Relaxed structures from a DFT study of an O vacancy near the interface of amorphous SiO2 on amorphous InGaZnO4 (model 2)

They can include metastable forms and reference structures, such as a clean host or a free molecule. Learned potentials proposed many of the starting structures, and made any amorphous part.

A reaction's end (Ga20H2In20O149SSi35Zn20), relaxed in r2SCAN:
247
Lattice="11 0 0 0 11 0 0 0 26.7144" pbc="T T T"
O 4.795 3.18 0.011
In 8.44 5.861 0.114
In 0.046 9.043 0.073
O 3.543 9.087 0.123
Zn 9.069 1.183 0.245
O 7.049 1.502 0.199
Zn 10.759 3.55 0.614
O 7.26 4.018 0.587
O 6.666 6.942 0.726
O 6.837 9.53 0.915
Zn 5.965 0.238 1.05
O 9.789 10.559 0.98
Ga 2.585 10.538 1.104
Zn 2.72 7.597 1.253
O 9.766 7.815 1.285
Zn 2.382 2.556 1.732
O 3.987 6.25 1.7
O 4.271 0.054 1.793
O 9.589 2.443 1.802
O 1.49 9.191 1.82
O 1.061 4.089 2.008
O 9.119 5.358 2.093
O 1.665 0.854 2.159
In 8.526 9.241 2.253
Zn 10.602 0.732 2.439
Zn 10.747 6.575 2.354
In 7.929 3.462 2.588
In 5.748 6.671 2.601
O 1.521 6.852 2.938
O 3.549 3.323 2.986
In 2.853 5.248 3.166
O 6.633 1.991 3.301
O 7.506 7.65 3.433
Ga 4.604 10.247 3.45
O 8.96 10.841 3.502
Ga 1.681 8.596 3.643
O 6.791 5.09 3.652
O 3.59 8.735 3.693
O 6.405 10.184 3.747
In 0.08 3.591 3.769
Ga 8.532 6.013 3.832
Zn 4.859 2.376 3.989
O 0.176 1.625 4.226
Zn 1.957 0.831 4.256
Ga 7.392 0.68 4.4
O 9.181 4.117 4.388
O 4.477 6.259 4.442
O 10.102 6.782 4.418
O 3.916 0.606 4.483
O 0.961 10.013 4.614
O 1.574 4.66 5.005
Zn 10.085 0.07 5.123
Zn 6.939 8.685 5.104
Ga 5.78 5.17 5.336
Ga 3.758 7.704 5.475
O 1.851 7.783 5.54
O 8.667 1.399 5.592
O 4.641 3.633 5.557
Ga 2.809 3.606 6.002
O 5.071 8.999 5.96
O 8.419 9.564 6.002
O 2.352 1.808 6.138
In 0.292 6.35 6.083
O 6.722 6.82 6.149
O 6.222 0.975 6.174
In 9.041 3.32 6.381
O 7.075 4.32 6.433
In 4.381 0.032 6.489
Ga 1.136 9.505 6.46
O 10.993 10.984 6.893
O 9.562 5.406 7.135
O 4.038 6.649 7.085
Zn 7.911 0.499 7.242
Zn 6.153 2.721 7.177
O 2.746 9.87 7.24
Ga 0.871 1.553 7.27
O 10.918 3.118 7.301
Ga 7.771 5.889 7.368
Zn 5.593 7.767 7.511
O 10.938 8.35 7.463
Ga 9.153 8.921 7.511
O 2.811 4.054 7.76
O 8.055 2.361 8.051
O 1.127 6.137 8.088
Ga 2.956 5.832 8.292
O 8.328 7.565 8.492
O 4.505 0.58 8.56
Zn 10.968 4.584 8.635
Zn 3.417 2.414 8.668
O 8.48 10.26 8.658
O 1.684 1.4 8.899
O 5.378 3.136 8.852
O 7.035 5.564 9.081
O 5.449 8.749 9.071
In 3.547 9.728 9.166
Ga 0.683 7.789 9.253
O 2.604 7.788 9.604
Ga 8.564 2.698 9.769
Ga 5.586 4.667 9.782
Zn 10.026 10.692 9.841
Ga 8.695 6.255 9.936
O 10.031 1.614 10.008
O 3.827 5.483 9.965
O 0.573 9.544 10.05
O 9.332 4.417 10.102
In 7.244 9.014 10.057
O 10.529 6.712 10.228
Ga 0.784 2.142 10.295
O 1.101 3.995 10.449
In 5.157 1.245 10.546
O 3.565 2.584 10.611
O 7.219 2.034 10.872
O 3.56 10.656 11.063
Ga 2.884 4.179 11.213
Ga 3.43 7.135 11.195
O 7.916 7.26 11.332
O 8.89 9.886 11.301
O 6.216 10.424 11.309
Zn 10.803 5.09 11.537
O 5.797 4.713 11.605
In 1.562 10.282 11.794
O 1.045 1.276 11.852
O 5.121 7.596 11.85
O 2.418 5.918 12.196
In 7.777 0.397 12.341
Zn 6.592 3.193 12.431
O 2.674 8.559 12.412
In 4.651 9.519 12.532
In 6.579 6.255 12.759
In 9.232 8.434 12.751
O 5.668 1.583 12.945
O 3.099 3.548 12.946
O 10.518 6.704 12.924
O 8.769 1.878 13.253
Zn 1.33 7.441 13.294
O 0.215 9.239 13.401
O 7.746 4.328 13.533
In 1.654 2.228 13.627
S 10.812 3.966 13.721
H 10.251 6.208 13.716
O 8.341 10.088 13.982
O 1.744 0.207 14.06
Si 8.821 3.232 14.078
O 7.974 7.25 14.073
In 3.114 5.182 14.188
O 5.171 10.407 14.267
Si 5.248 0.997 14.412
O 5.069 6.12 14.372
Si 0.754 10.132 14.699
O 3.828 1.617 14.935
O 1.984 6.757 15.065
O 6.328 1.55 15.479
O 2.357 3.687 15.459
Si 8.939 10.23 15.489
O 10.479 10.74 15.451
O 8.593 2.878 15.665
Si 8.087 7.362 15.699
O 1.58 9.219 15.732
Si 5.1 6.944 15.794
O 4.06 8.182 15.767
Si 3.35 2.617 16.12
Si 2.476 7.943 16.091
O 8.878 8.717 16.095
O 6.563 7.404 16.245
O 8.899 6.114 16.317
Si 7.638 1.762 16.388
O 8.254 0.275 16.497
O 4.686 3.295 16.706
H 10.947 4.723 16.736
O 4.441 5.903 16.848
O 2.479 1.804 17.185
Si 9.847 5.388 17.429
Si 4.94 4.583 17.624
O 2.304 7.687 17.669
O 7.374 2.288 17.9
O 6.501 4.756 17.934
O 9.028 4.316 18.328
O 0.449 0.803 18.432
O 10.407 6.509 18.457
Si 1.781 1.743 18.619
Si 7.564 3.733 18.62
O 4.059 4.363 18.941
O 1.363 3.188 19.232
Si 2.592 7.87 19.249
O 9.829 9.729 19.457
O 2.861 1.019 19.592
O 3.079 9.362 19.638
Si 10.76 0.051 19.688
O 3.733 6.846 19.734
Si 10.897 6.616 19.995
O 1.253 7.482 20.05
O 7.25 3.685 20.201
Si 3.902 5.328 20.234
O 9.843 1.143 20.479
Si 2.594 10.676 20.457
O 0.125 5.114 20.59
O 0.996 10.584 20.642
Si 1.264 3.957 20.665
O 9.819 7.475 20.846
Si 9.319 9.006 20.855
O 2.645 4.725 21.038
O 5.263 5.306 21.059
O 7.721 9.062 21.152
Si 6.496 4.358 21.472
O 1.017 2.803 21.778
O 3.281 10.858 21.888
Si 9.359 0.646 21.951
O 9.854 10.059 22.025
O 7.741 0.571 22.06
O 5.859 3.135 22.312
O 7.466 5.317 22.296
O 5.619 9.902 22.384
Si 7.21 10.042 22.365
O 10.025 1.617 23.049
Si 4.368 10.67 23.048
Si 0.497 2.293 23.216
O 9.726 5.053 23.426
O 8.746 7.416 23.404
Si 8.315 5.851 23.556
O 4.924 1.06 23.652
Si 5.335 2.613 23.723
O 7.82 9.754 23.845
O 1.402 1.221 24.048
O 3.981 3.38 24.242
O 0.578 3.529 24.238
O 1.032 6.041 24.307
O 3.723 9.825 24.254
Si 8.865 8.655 24.439
Si 10.867 4.937 24.53
O 6.508 2.886 24.814
O 3.335 7.284 24.873
O 10.322 9.127 24.861
O 7.618 5.59 24.959
Si 2.126 6.372 25.448
O 5.621 8.48 25.428
Si 4.013 8.681 25.352
Si 1.23 1.276 25.674
Si 3.494 3.522 25.774
O 8.175 8.15 25.847
O 2.767 4.944 25.997
O 10.296 4.956 26.067
O 10.817 1.866 26.197
O 2.42 2.345 26.283
O 1.544 10.814 26.276
Si 6.412 2.957 26.432
O 1.359 7.175 26.621
Si 6.733 8.304 26.562

A reaction's end (Ga20H2In20O149SSi35Zn20), relaxed in r2SCAN:
247
Lattice="11 0 0 0 11 0 0 0 26.7144" pbc="T T T"
O 4.741 3.202 0.007
In 10.99 9.037 0.062
O 3.466 9.099 0.071
O 6.988 1.52 0.184
In 8.417 5.902 0.168
Zn 9.018 1.171 0.255
O 7.211 4.038 0.601
Zn 10.7 3.547 0.656
O 6.63 6.983 0.728
O 6.77 9.557 0.918
O 9.738 10.538 0.988
Zn 5.906 0.271 1.057
Ga 2.529 10.529 1.105
Zn 2.677 7.585 1.238
O 9.695 7.771 1.242
O 3.941 6.252 1.712
O 4.217 0.035 1.797
O 9.526 2.407 1.803
Zn 2.334 2.54 1.785
O 1.454 9.166 1.821
O 1.01 4.059 2.055
O 9.084 5.335 2.119
O 1.607 0.835 2.17
In 8.47 9.228 2.251
Zn 10.694 6.584 2.382
Zn 10.547 0.722 2.467
In 7.883 3.443 2.6
In 5.704 6.673 2.611
O 3.548 3.325 2.98
O 1.478 6.832 2.958
In 2.823 5.236 3.199
O 6.595 1.967 3.335
O 7.47 7.641 3.439
Ga 4.565 10.24 3.458
O 8.936 10.808 3.532
O 6.741 5.073 3.659
Ga 1.673 8.577 3.651
O 3.575 8.715 3.703
In 0.056 3.586 3.846
O 6.362 10.173 3.781
Ga 8.485 5.987 3.853
Zn 4.819 2.37 4.028
Zn 1.913 0.804 4.281
O 0.15 1.604 4.267
Ga 7.361 0.653 4.427
O 9.124 4.072 4.405
O 10.06 6.768 4.417
O 3.862 0.601 4.492
O 4.431 6.225 4.467
O 0.94 9.986 4.637
O 1.569 4.624 5.085
Zn 6.906 8.672 5.122
Zn 10.067 0.047 5.163
Ga 5.739 5.128 5.349
Ga 3.75 7.668 5.517
O 4.598 3.598 5.628
O 1.852 7.758 5.561
O 8.622 1.333 5.65
O 5.039 8.977 6
Ga 2.782 3.571 6.13
In 0.292 6.333 6.065
O 6.687 6.772 6.118
O 8.348 9.572 6.077
O 6.171 0.963 6.25
O 2.362 1.753 6.282
In 8.979 3.243 6.4
In 4.311 0.032 6.506
O 7.034 4.255 6.453
Ga 1.129 9.468 6.478
O 10.978 10.932 6.947
O 9.573 5.334 7.062
O 4.037 6.617 7.148
Zn 7.849 0.429 7.3
Zn 6.098 2.7 7.261
O 10.873 3.013 7.297
Ga 7.793 5.867 7.294
O 2.716 9.841 7.305
Ga 0.86 1.477 7.386
O 10.929 8.289 7.441
Zn 5.611 7.751 7.533
Ga 9.144 8.894 7.544
O 2.827 4.018 7.908
O 8.034 2.305 8.177
O 1.101 6.068 8.166
Ga 2.972 5.829 8.403
O 8.336 7.468 8.404
Zn 10.9 4.523 8.494
O 4.429 0.575 8.593
Zn 3.335 2.347 8.839
O 8.486 10.201 8.755
O 5.365 3.044 9.04
O 7.152 5.417 9.011
O 1.586 1.457 9.077
O 5.504 8.757 9.096
Ga 0.717 7.763 9.208
In 3.578 9.655 9.206
O 2.648 7.63 9.642
Ga 5.744 4.644 9.848
Ga 8.605 2.72 9.873
Ga 8.72 6.205 9.851
Zn 10.011 10.652 9.926
O 9.523 4.426 10.04
O 0.607 9.521 9.99
O 3.975 5.397 10.056
In 7.235 9.021 10.201
O 9.994 1.574 10.296
O 10.479 6.921 10.314
In 5.381 1.235 10.384
Ga 0.741 2.131 10.556
O 3.577 2.356 10.943
O 1.278 3.904 10.889
O 7.32 2.117 11.13
O 3.562 10.585 11.12
O 7.978 7.21 11.241
Ga 3.566 7.086 11.264
Ga 3.154 4.154 11.352
Zn 0.035 5.268 11.436
O 6.258 10.537 11.413
O 8.954 9.828 11.475
O 6.241 4.783 11.595
In 1.581 10.11 11.75
O 5.258 7.662 11.857
O 1.078 1.179 12.083
In 7.9 0.487 12.42
O 2.741 5.748 12.358
In 9.686 8.053 12.362
O 2.74 8.376 12.441
In 4.649 9.541 12.621
Zn 6.242 3.297 12.774
In 6.738 6.389 12.804
O 4.181 3.595 13.019
O 10.798 6.385 12.959
In 2.833 1.789 13.066
O 9.549 2.694 13.445
Zn 1.457 7.204 13.396
O 0.366 9.197 13.393
O 6.407 1.626 13.689
H 10.289 2.108 13.662
O 7.674 4.488 13.914
O 8.221 7.501 13.928
O 2.362 10.831 13.907
O 8.555 10.877 14.232
In 3.528 5.131 14.259
O 5.376 10.309 14.349
O 5.325 6.364 14.485
Si 8.75 3.554 14.584
Si 1.12 10.064 14.593
O 2.217 3.188 14.722
Si 5.634 0.79 14.855
O 4.178 1.552 15.145
O 2.275 6.578 15.186
O 10.998 0.011 15.277
Si 8.257 7.815 15.511
Si 9.449 10.537 15.486
S 10.539 4.604 15.651
O 8.272 2.693 15.844
Si 5.401 7.288 15.835
O 9.358 8.942 15.835
O 1.615 9.051 15.756
Si 3.231 2.66 15.855
O 4.144 8.293 15.897
O 6.742 8.158 15.969
H 10.949 3.466 16.249
O 4.173 3.995 16.206
Si 2.607 7.857 16.153
O 6.388 0.911 16.295
O 8.626 6.529 16.45
O 8.934 0.314 16.814
Si 7.813 1.456 16.808
O 2.474 2.136 17.149
O 5.26 6.246 17.078
Si 9.509 5.579 17.367
Si 4.87 4.752 17.496
O 2.444 7.558 17.727
O 6.169 3.962 17.959
O 8.709 4.501 18.217
O 0.493 0.866 18.338
O 7.769 2.022 18.32
O 10.529 6.346 18.331
Si 1.791 1.841 18.567
O 3.772 4.73 18.661
Si 7.508 3.547 18.754
O 1.29 3.231 19.23
Si 2.6 7.927 19.291
O 9.868 9.768 19.353
O 2.9 1.096 19.484
Si 10.776 0.11 19.59
O 3.056 9.448 19.565
Si 10.894 6.619 19.913
O 3.693 6.985 19.994
O 1.183 7.573 19.974
Si 3.853 5.395 20.147
O 7.399 3.709 20.34
O 9.854 1.183 20.393
Si 2.61 10.772 20.39
O 0.146 5.168 20.602
O 9.725 7.473 20.637
O 1.013 10.693 20.566
Si 1.258 3.978 20.677
Si 9.302 9.036 20.729
O 5.302 5.192 20.757
O 2.682 4.686 20.994
O 7.707 9.101 21.038
Si 6.469 4.375 21.494
O 1.015 2.828 21.781
O 3.297 10.949 21.82
O 7.742 0.594 21.942
Si 9.362 0.657 21.856
O 9.856 10.065 21.907
O 5.765 3.184 22.317
O 5.607 9.94 22.297
Si 7.2 10.072 22.269
O 7.288 5.416 22.374
O 10.013 1.603 22.978
Si 4.364 10.693 22.999
Si 0.466 2.296 23.209
O 9.612 5.051 23.441
O 8.713 7.446 23.384
O 4.929 1.063 23.639
Si 8.232 5.902 23.597
Si 5.28 2.631 23.736
O 7.813 9.797 23.744
O 1.365 1.238 24.055
O 3.906 3.358 24.247
O 0.491 3.538 24.215
O 3.699 9.813 24.168
O 0.939 6.043 24.299
Si 8.822 8.701 24.41
Si 10.774 4.935 24.536
O 6.455 2.938 24.812
O 3.255 7.298 24.825
O 10.283 9.159 24.835
O 7.568 5.678 25.016
Si 3.95 8.689 25.308
Si 2.054 6.381 25.422
O 5.558 8.486 25.412
Si 1.174 1.287 25.686
Si 3.43 3.529 25.784
O 8.108 8.253 25.814
O 2.708 4.958 25.97
O 10.233 4.94 26.079
O 10.755 1.874 26.189
O 2.358 2.357 26.296
O 1.484 10.822 26.278
Si 6.362 2.988 26.438
O 1.306 7.184 26.604
Si 6.674 8.339 26.552

A reaction's end (Ga20H2In20O149SSi35Zn20), relaxed in r2SCAN:
247
Lattice="11 0 0 0 11 0 0 0 26.7144" pbc="T T T"
O 4.707 3.211 0.023
In 8.333 5.802 0.09
In 10.974 9.05 0.094
Zn 8.985 1.195 0.244
O 6.951 1.486 0.169
O 3.513 9.072 0.183
Zn 10.691 3.563 0.626
O 7.193 3.982 0.572
O 6.628 6.915 0.753
O 6.779 9.508 0.92
Zn 5.88 0.198 0.994
O 9.714 10.578 0.978
Ga 2.524 10.542 1.118
Zn 2.659 7.586 1.277
O 9.722 7.858 1.345
O 3.936 6.239 1.701
O 4.211 0.077 1.798
O 9.519 2.439 1.796
Zn 2.319 2.566 1.751
O 1.432 9.201 1.837
O 0.998 4.103 2.021
O 9.053 5.361 2.085
O 1.602 0.86 2.17
In 8.469 9.266 2.28
Zn 10.547 0.752 2.443
Zn 10.693 6.581 2.36
In 7.882 3.466 2.599
In 5.69 6.674 2.617
O 3.474 3.317 3.028
O 1.474 6.852 2.955
In 2.814 5.255 3.193
O 6.596 2.017 3.358
O 7.45 7.658 3.447
Ga 4.575 10.263 3.448
O 8.941 10.853 3.533
O 6.744 5.085 3.645
Ga 1.638 8.605 3.648
O 3.556 8.748 3.691
O 6.38 10.207 3.735
In 0.055 3.625 3.803
Ga 8.482 6.018 3.83
Zn 4.814 2.394 4.016
O 0.156 1.656 4.248
Zn 1.931 0.859 4.26
Ga 7.364 0.693 4.429
O 9.144 4.108 4.399
O 4.427 6.252 4.428
O 10.056 6.77 4.427
O 3.883 0.616 4.488
O 0.935 10.035 4.62
Zn 10.093 0.101 5.139
O 1.539 4.673 5.074
Zn 6.9 8.698 5.099
Ga 5.739 5.148 5.329
Ga 3.734 7.721 5.458
O 1.818 7.792 5.537
O 8.655 1.378 5.628
O 4.593 3.643 5.597
O 5.056 9.014 5.95
Ga 2.78 3.633 6.091
In 0.259 6.358 6.1
O 6.668 6.747 6.101
O 8.344 9.582 6.053
O 6.21 0.962 6.207
O 2.364 1.822 6.185
In 9.052 3.283 6.396
O 7.054 4.243 6.402
In 4.346 0.057 6.493
Ga 1.112 9.503 6.453
O 10.996 10.986 6.923
O 4.016 6.688 7.04
O 9.566 5.356 7.126
Zn 6.173 2.687 7.239
O 2.724 9.875 7.244
Zn 7.914 0.416 7.263
Ga 0.911 1.516 7.327
Ga 7.745 5.816 7.303
O 10.927 3.064 7.355
O 10.897 8.324 7.401
Zn 5.607 7.764 7.483
Ga 9.085 8.839 7.523
O 2.835 4.104 7.859
O 8.062 2.299 8.086
O 1.126 6.123 8.158
Ga 3.018 5.926 8.349
O 8.173 7.458 8.344
O 4.487 0.592 8.563
Zn 0.084 4.514 8.643
O 8.46 10.153 8.729
Zn 3.427 2.5 8.816
O 1.759 1.433 8.955
O 5.46 3.031 8.996
O 7.204 5.274 9.05
O 5.461 8.746 9.052
Ga 0.728 7.817 9.187
In 3.567 9.71 9.155
O 2.646 7.736 9.584
Ga 8.663 2.703 9.749
O 4.151 5.673 9.831
Ga 8.751 6.178 9.775
Ga 5.684 4.625 9.889
Zn 10.007 10.571 9.892
O 10.04 1.515 9.979
O 0.677 9.58 9.963
O 9.536 4.394 10.073
O 10.32 7.148 10.126
In 7.18 8.944 10.17
In 5.288 1.266 10.448
Ga 0.766 2.005 10.356
O 1.134 3.826 10.673
O 3.723 2.613 10.81
O 7.448 2.104 11.046
Ga 3.729 7.077 11.13
O 3.627 10.617 11.055
O 7.934 7.124 11.164
O 6.248 10.558 11.297
O 8.913 9.756 11.409
Ga 2.809 3.957 11.567
O 5.94 4.715 11.721
In 1.685 10.09 11.744
Zn 10.661 4.594 11.8
O 5.37 7.766 11.823
O 0.932 1.027 11.855
O 2.977 5.716 12.223
In 9.713 7.936 12.195
In 7.861 0.41 12.316
O 2.836 8.35 12.349
Zn 6.885 3.309 12.598
O 10.887 6.283 12.621
In 4.66 9.599 12.63
In 6.756 6.361 12.753
O 10.227 2.927 13.064
Zn 1.501 7.102 13.193
O 6.169 1.718 13.338
O 2.661 3.396 13.329
O 0.36 8.965 13.321
O 8.167 4.54 13.432
In 1.157 1.911 13.684
O 8.271 7.477 13.832
O 2.132 10.825 13.809
Si 9.37 3.753 14.207
In 3.44 5.075 14.24
O 8.43 10.954 14.151
O 5.42 10.444 14.296
O 5.314 6.165 14.389
Si 1.014 9.908 14.515
Si 5.588 0.994 14.688
S 10.959 4.92 15.048
O 2.299 6.632 15.041
O 10.884 10.923 15.073
O 4.152 1.602 15.177
O 8.721 2.797 15.347
Si 8.291 7.728 15.439
Si 9.321 10.577 15.401
O 1.593 2.311 15.613
Si 5.375 7.131 15.73
O 4.19 8.233 15.716
O 1.606 9.042 15.732
O 9.206 9.007 15.792
O 6.558 1.367 15.948
H 0.296 3.901 15.863
O 6.737 7.944 15.862
Si 3.1 2.378 16.091
Si 2.643 7.864 16.056
O 3.729 3.985 16.152
O 8.795 6.476 16.311
Si 8.025 1.815 16.448
O 8.928 0.495 16.672
O 5.115 6.09 16.943
H 9.942 4.434 17.434
Si 4.555 4.668 17.436
O 3.056 1.982 17.646
Si 9.2 5.665 17.649
O 2.548 7.583 17.635
O 7.999 2.553 17.886
O 5.728 3.693 17.906
O 7.816 5.2 18.366
O 0.663 0.875 18.495
Si 7.189 3.732 18.62
O 10.071 6.633 18.599
O 3.555 4.886 18.659
Si 1.965 1.842 18.823
Si 2.598 7.982 19.203
O 1.381 3.27 19.315
O 2.962 9.533 19.465
O 9.852 9.837 19.462
Si 10.811 0.15 19.686
O 1.183 7.574 19.833
O 2.878 1.155 19.974
Si 10.832 6.731 20.016
O 3.706 7.115 19.988
Si 3.807 5.519 20.14
O 7.147 3.514 20.22
O 9.872 1.247 20.455
Si 2.551 10.68 20.544
O 0.129 5.236 20.597
Si 1.273 4.083 20.717
O 5.282 5.252 20.673
O 0.956 10.618 20.715
Si 9.352 9.139 20.881
O 9.909 7.634 20.99
O 2.669 4.843 21.063
O 7.747 9.165 21.158
Si 6.399 4.348 21.397
O 1.02 2.956 21.849
Si 9.345 0.773 21.927
O 3.22 10.536 21.974
O 7.728 0.664 22.072
O 9.842 10.199 22.052
O 7.355 5.321 22.237
O 5.638 3.272 22.313
Si 7.239 10.119 22.395
O 5.653 9.941 22.456
O 9.985 1.756 23.028
Si 4.352 10.638 23.092
Si 0.465 2.387 23.248
O 9.629 5.071 23.43
O 8.6 7.417 23.399
O 4.771 1.123 23.54
Si 8.193 5.843 23.526
Si 5.181 2.663 23.706
O 7.846 9.809 23.875
O 1.341 1.278 24.064
O 3.839 3.409 24.268
O 0.518 3.591 24.305
O 0.925 6.1 24.326
Si 8.816 8.632 24.448
O 3.772 9.893 24.388
Si 10.768 4.986 24.544
O 6.371 2.874 24.794
O 7.494 5.559 24.925
O 3.237 7.326 24.881
O 10.295 9.038 24.863
Si 3.976 8.673 25.41
Si 2.031 6.41 25.462
O 5.573 8.399 25.457
Si 1.161 1.294 25.692
Si 3.392 3.559 25.806
O 8.133 8.122 25.86
O 2.671 4.984 26.019
O 10.2 4.983 26.083
O 10.742 1.875 26.206
O 2.331 2.375 26.323
O 1.492 10.829 26.282
Si 6.313 2.946 26.416
Si 6.696 8.27 26.582
O 1.282 7.198 26.652

A reaction's end (Ga20H2In20O149SSi35Zn20), relaxed in r2SCAN:
247
Lattice="11 0 0 0 11 0 0 0 26.7144" pbc="T T T"
O 4.74 3.199 0.005
In 10.99 9.035 0.06
O 3.465 9.097 0.069
O 6.987 1.517 0.182
In 8.416 5.898 0.166
Zn 9.017 1.168 0.253
O 7.209 4.034 0.599
Zn 10.699 3.543 0.654
O 6.629 6.979 0.725
O 6.769 9.554 0.916
O 9.737 10.535 0.986
Zn 5.905 0.267 1.056
Ga 2.528 10.527 1.103
Zn 2.676 7.584 1.236
O 9.695 7.769 1.24
O 3.94 6.25 1.71
O 4.216 0.033 1.795
O 9.524 2.404 1.801
Zn 2.333 2.538 1.784
O 1.452 9.164 1.819
O 1.008 4.056 2.053
O 9.082 5.332 2.117
O 1.606 0.833 2.168
In 8.47 9.225 2.249
Zn 10.693 6.581 2.38
Zn 10.545 0.72 2.465
In 7.881 3.441 2.599
In 5.703 6.671 2.609
O 3.547 3.323 2.978
O 1.477 6.83 2.956
In 2.822 5.235 3.197
O 6.593 1.966 3.333
O 7.469 7.639 3.437
Ga 4.562 10.239 3.458
O 8.934 10.806 3.529
Ga 1.671 8.575 3.649
O 6.74 5.071 3.657
O 3.572 8.714 3.702
In 0.055 3.584 3.846
O 6.36 10.171 3.78
Ga 8.484 5.986 3.851
Zn 4.816 2.368 4.027
Zn 1.911 0.802 4.28
O 0.147 1.602 4.265
Ga 7.359 0.651 4.425
O 9.122 4.07 4.403
O 10.058 6.765 4.414
O 3.859 0.6 4.49
O 4.428 6.223 4.465
O 0.938 9.984 4.635
O 1.567 4.623 5.083
Zn 6.904 8.67 5.12
Zn 10.063 0.045 5.162
Ga 5.737 5.127 5.347
Ga 3.748 7.666 5.515
O 8.619 1.331 5.648
O 4.595 3.596 5.626
O 1.849 7.757 5.559
O 5.037 8.975 5.998
Ga 2.779 3.569 6.128
In 0.289 6.332 6.063
O 6.684 6.771 6.116
O 8.346 9.57 6.074
O 6.168 0.962 6.248
O 2.359 1.752 6.28
In 8.976 3.241 6.398
In 4.309 0.03 6.505
O 7.031 4.254 6.451
Ga 1.126 9.466 6.476
O 10.975 10.931 6.945
O 9.57 5.332 7.059
O 4.034 6.615 7.146
Zn 7.845 0.429 7.298
Zn 6.095 2.7 7.259
O 10.87 3.012 7.294
Ga 7.79 5.866 7.291
O 2.713 9.839 7.303
Ga 0.856 1.476 7.384
O 10.926 8.288 7.439
Zn 5.608 7.75 7.532
Ga 9.141 8.893 7.542
O 2.823 4.018 7.906
O 8.031 2.305 8.176
O 1.097 6.067 8.165
Ga 2.969 5.828 8.401
O 8.333 7.467 8.401
Zn 10.896 4.521 8.493
O 4.425 0.574 8.592
Zn 3.33 2.346 8.836
O 8.483 10.2 8.752
O 5.361 3.043 9.038
O 7.147 5.417 9.008
O 1.581 1.456 9.075
O 5.5 8.756 9.094
Ga 0.713 7.762 9.206
In 3.574 9.654 9.204
O 2.644 7.629 9.64
Ga 5.74 4.644 9.846
Ga 8.716 6.205 9.848
Ga 8.601 2.72 9.871
Zn 10.008 10.652 9.923
O 9.518 4.426 10.037
O 0.604 9.521 9.987
O 3.972 5.397 10.054
In 7.231 9.022 10.199
O 9.99 1.573 10.296
O 10.476 6.921 10.313
In 5.376 1.235 10.382
Ga 0.737 2.131 10.554
O 3.571 2.356 10.939
O 1.273 3.904 10.884
O 7.315 2.116 11.128
O 3.557 10.585 11.118
O 7.974 7.211 11.238
Ga 3.149 4.154 11.348
Ga 3.562 7.085 11.262
Zn 0.03 5.267 11.435
O 6.254 10.537 11.411
O 8.95 9.829 11.472
O 6.24 4.782 11.592
In 1.576 10.11 11.747
O 5.253 7.662 11.855
O 1.074 1.179 12.082
In 7.896 0.487 12.418
O 2.736 5.746 12.355
In 9.681 8.053 12.36
O 2.734 8.375 12.439
In 4.644 9.541 12.619
Zn 6.24 3.296 12.771
In 6.734 6.388 12.801
O 4.179 3.594 13.014
O 10.792 6.384 12.958
In 2.832 1.787 13.062
O 9.546 2.686 13.443
Zn 1.453 7.202 13.393
O 0.36 9.197 13.388
O 6.406 1.626 13.688
H 10.287 2.099 13.656
O 7.674 4.485 13.911
O 8.217 7.499 13.925
O 2.357 10.828 13.905
O 8.55 10.874 14.231
In 3.525 5.128 14.255
O 5.375 10.307 14.345
O 5.322 6.361 14.482
Si 8.748 3.548 14.581
Si 1.115 10.062 14.59
O 2.217 3.186 14.719
Si 5.632 0.788 14.852
O 4.176 1.55 15.141
O 2.272 6.575 15.183
O 10.994 0.01 15.274
Si 8.254 7.812 15.509
Si 9.445 10.536 15.484
S 10.539 4.6 15.65
O 8.269 2.69 15.842
Si 5.396 7.287 15.831
O 9.354 8.94 15.832
O 1.609 9.047 15.751
Si 3.23 2.658 15.852
O 4.14 8.292 15.89
O 6.739 8.154 15.967
Si 2.603 7.855 16.149
O 4.172 3.992 16.203
O 6.385 0.909 16.293
H 10.945 3.464 16.255
O 8.625 6.526 16.447
O 8.931 0.312 16.812
Si 7.81 1.454 16.806
O 2.474 2.133 17.145
O 5.25 6.246 17.075
Si 9.509 5.577 17.364
Si 4.868 4.75 17.492
O 2.442 7.558 17.723
O 6.173 3.967 17.95
O 8.713 4.497 18.216
O 0.492 0.864 18.334
O 7.766 2.021 18.318
O 10.529 6.345 18.326
Si 1.79 1.837 18.564
O 3.773 4.722 18.66
Si 7.508 3.547 18.75
O 1.29 3.228 19.226
Si 2.599 7.924 19.287
O 9.867 9.765 19.35
O 2.9 1.093 19.481
Si 10.775 0.107 19.586
O 3.056 9.445 19.562
Si 10.893 6.616 19.909
O 3.693 6.981 19.988
O 1.183 7.57 19.971
Si 3.852 5.392 20.144
O 7.395 3.708 20.336
O 9.853 1.18 20.39
Si 2.609 10.769 20.387
O 0.144 5.165 20.597
O 9.725 7.47 20.633
O 1.012 10.691 20.563
Si 1.257 3.975 20.673
Si 9.302 9.033 20.726
O 5.3 5.191 20.758
O 2.68 4.684 20.991
O 7.707 9.098 21.035
Si 6.468 4.373 21.492
O 1.014 2.825 21.777
O 3.296 10.946 21.817
O 7.742 0.59 21.939
Si 9.362 0.654 21.853
O 9.856 10.061 21.904
O 5.765 3.182 22.315
O 5.606 9.937 22.293
Si 7.199 10.069 22.266
O 7.29 5.413 22.371
O 10.013 1.6 22.975
Si 4.363 10.69 22.996
Si 0.466 2.293 23.206
O 9.612 5.046 23.439
O 8.715 7.442 23.383
O 4.929 1.06 23.635
Si 8.233 5.899 23.595
Si 5.28 2.628 23.734
O 7.813 9.793 23.742
O 1.364 1.234 24.052
O 3.905 3.354 24.244
O 0.492 3.534 24.213
O 3.699 9.811 24.165
O 0.939 6.04 24.297
Si 8.822 8.698 24.408
Si 10.774 4.931 24.534
O 6.455 2.934 24.811
O 3.254 7.295 24.823
O 10.283 9.157 24.833
O 7.568 5.675 25.013
Si 3.95 8.687 25.306
Si 2.054 6.379 25.42
O 5.557 8.484 25.41
Si 1.173 1.284 25.683
Si 3.429 3.526 25.782
O 8.108 8.25 25.812
O 2.708 4.956 25.967
O 10.233 4.936 26.077
O 10.753 1.871 26.187
O 2.356 2.355 26.293
O 1.483 10.819 26.276
Si 6.361 2.984 26.436
Si 6.674 8.336 26.55
O 1.305 7.181 26.602
